Relaxed surfaces of Hf2ReN5 (Pnnm)

Miller indices refer to the conventional cell with roughly a = 8.8 Å, b = 8.9 Å, c = 6.2 Å. A slab's termination, or an adsorbate's site, needn't be the most stable one. Unless it was free, the lattice is the bulk crystal's, which may come from another functional.

A (101) slab (16 Hf, 40 N and 8 Re atoms), relaxed in r2SCAN+rVV10:
64
Lattice="8.8298 0 0 0 10.846 0 0 0 24.9237" pbc="T T F"
N 5.592 3.097 7.551
N 7.653 8.52 7.551
N 7.507 5.301 7.758
N 5.738 10.724 7.758
Hf 4.649 1.512 8.61
Re 6.704 3.98 8.588
Hf 8.596 6.935 8.61
Re 6.541 9.404 8.588
N 8.136 2.838 9.027
N 5.109 8.261 9.027
N 3.204 2.879 9.378
N 1.211 8.302 9.378
Hf 1.267 3.454 9.495
Hf 3.148 8.877 9.495
N 3.184 0.065 9.805
N 1.231 5.488 9.805
N 5.629 4.781 9.968
N 7.616 10.204 9.968
N 5.682 1.893 10.244
N 7.563 7.316 10.244
Hf 7.636 1.331 10.483
Hf 5.609 6.754 10.483
N 0.892 1.97 10.848
N 3.523 7.393 10.848
Hf 4.429 3.348 11.002
Hf 8.815 8.771 11.002
Re 2.217 0.778 11.22
Re 2.198 6.201 11.22
N 3.091 4.866 12.018
N 1.324 10.289 12.018
N 3.309 1.697 12.301
N 1.106 7.12 12.301
N 7.724 1.378 12.623
N 5.521 6.801 12.623
N 5.739 3.633 12.906
N 7.506 9.056 12.906
Re 6.631 2.297 13.703
Re 6.613 7.72 13.703
Hf 4.4 5.15 13.921
Hf 0.014 10.573 13.921
N 5.307 1.105 14.076
N 7.938 6.528 14.076
Hf 3.221 1.744 14.441
Hf 1.194 7.167 14.441
N 1.267 1.183 14.679
N 3.148 6.606 14.679
N 3.201 3.717 14.956
N 1.214 9.14 14.956
N 7.599 3.01 15.119
N 5.646 8.433 15.119
Hf 7.563 5.044 15.429
Hf 5.682 10.467 15.429
N 7.619 0.196 15.545
N 5.625 5.619 15.545
N 3.721 0.238 15.897
N 0.694 5.661 15.897
Hf 0.234 1.563 16.314
Re 2.126 4.518 16.335
Hf 4.181 6.986 16.314
Re 2.289 9.941 16.335
N 1.323 3.197 17.166
N 3.092 8.62 17.166
N 3.238 5.401 17.373
N 1.177 10.824 17.373

A (101) slab (24 Hf, 60 N and 12 Re atoms), relaxed in r2SCAN+rVV10 with the first 40 atoms held:
96
Lattice="8.8298 0 0 0 10.846 0 0 0 30.1193" pbc="T T F"
N 3.108 4.826 12.032
N 1.306 10.249 12.032
N 3.233 1.676 12.228
N 1.182 7.099 12.228
N 7.648 1.4 12.696
N 5.597 6.823 12.696
N 5.721 3.672 12.892
N 7.523 9.095 12.892
Re 6.617 2.441 13.808
Re 6.627 7.864 13.808
Hf 4.415 5.286 13.854
Hf 0 10.709 13.854
Hf 3.154 1.767 14.31
Hf 1.261 7.19 14.31
N 5.317 1.448 14.548
N 7.928 6.871 14.548
N 1.198 1.3 14.658
N 3.217 6.723 14.658
N 3.233 3.736 14.994
N 1.182 9.159 14.994
N 7.648 3.209 15.125
N 5.597 8.632 15.125
N 7.632 0.221 15.462
N 5.613 5.644 15.462
N 3.513 0.073 15.572
N 0.902 5.496 15.572
Hf 7.569 5.177 15.809
Hf 5.676 10.6 15.809
Hf 0 1.658 16.265
Re 2.203 4.503 16.311
Hf 4.415 7.081 16.265
Re 2.212 9.927 16.311
N 1.306 3.272 17.228
N 3.108 8.695 17.228
N 1.182 0.122 17.424
N 3.233 5.545 17.424
N 7.648 5.269 17.891
N 5.597 10.692 17.891
N 7.523 2.118 18.087
N 5.721 7.541 18.087
N 5.575 3.076 7.556
N 7.669 8.499 7.556
N 7.533 5.258 7.758
N 5.712 10.681 7.758
Hf 4.634 1.487 8.597
Re 6.69 3.963 8.593
Hf 8.611 6.91 8.597
Re 6.554 9.386 8.593
N 8.074 2.799 9.072
N 5.17 8.222 9.072
N 3.179 2.837 9.365
Hf 1.239 3.399 9.435
N 1.236 8.26 9.365
Hf 3.176 8.822 9.435
N 3.158 0.001 9.772
N 1.257 5.424 9.772
N 5.632 4.761 9.983
N 7.613 10.184 9.983
N 5.63 1.835 10.256
N 7.614 7.258 10.256
Hf 7.579 1.302 10.562
Hf 5.666 6.725 10.562
N 0.856 1.901 10.789
N 3.559 7.324 10.789
Hf 4.426 3.316 11.001
Hf 8.818 8.739 11.001
Re 2.169 0.714 11.165
Re 2.246 6.137 11.165
Re 6.661 0.808 18.954
Re 6.583 6.231 18.954
Hf 0.011 3.628 19.119
Hf 4.404 9.051 19.119
N 5.271 5.043 19.33
N 7.974 10.466 19.33
Hf 1.251 0.219 19.558
Hf 3.164 5.642 19.558
N 1.215 5.109 19.863
N 3.199 10.532 19.863
N 1.217 2.183 20.136
N 3.198 7.606 20.136
N 5.672 1.521 20.347
N 7.573 6.944 20.347
Hf 5.654 3.545 20.685
Hf 7.591 8.968 20.685
N 7.594 4.107 20.755
N 5.651 9.53 20.755
N 3.659 4.145 21.047
N 0.756 9.568 21.047
Hf 4.196 0.034 21.523
Re 2.276 2.982 21.526
Hf 0.219 5.457 21.523
Re 2.139 8.405 21.526
N 3.118 1.686 22.362
N 1.297 7.109 22.362
N 1.16 3.868 22.563
N 3.254 9.291 22.563
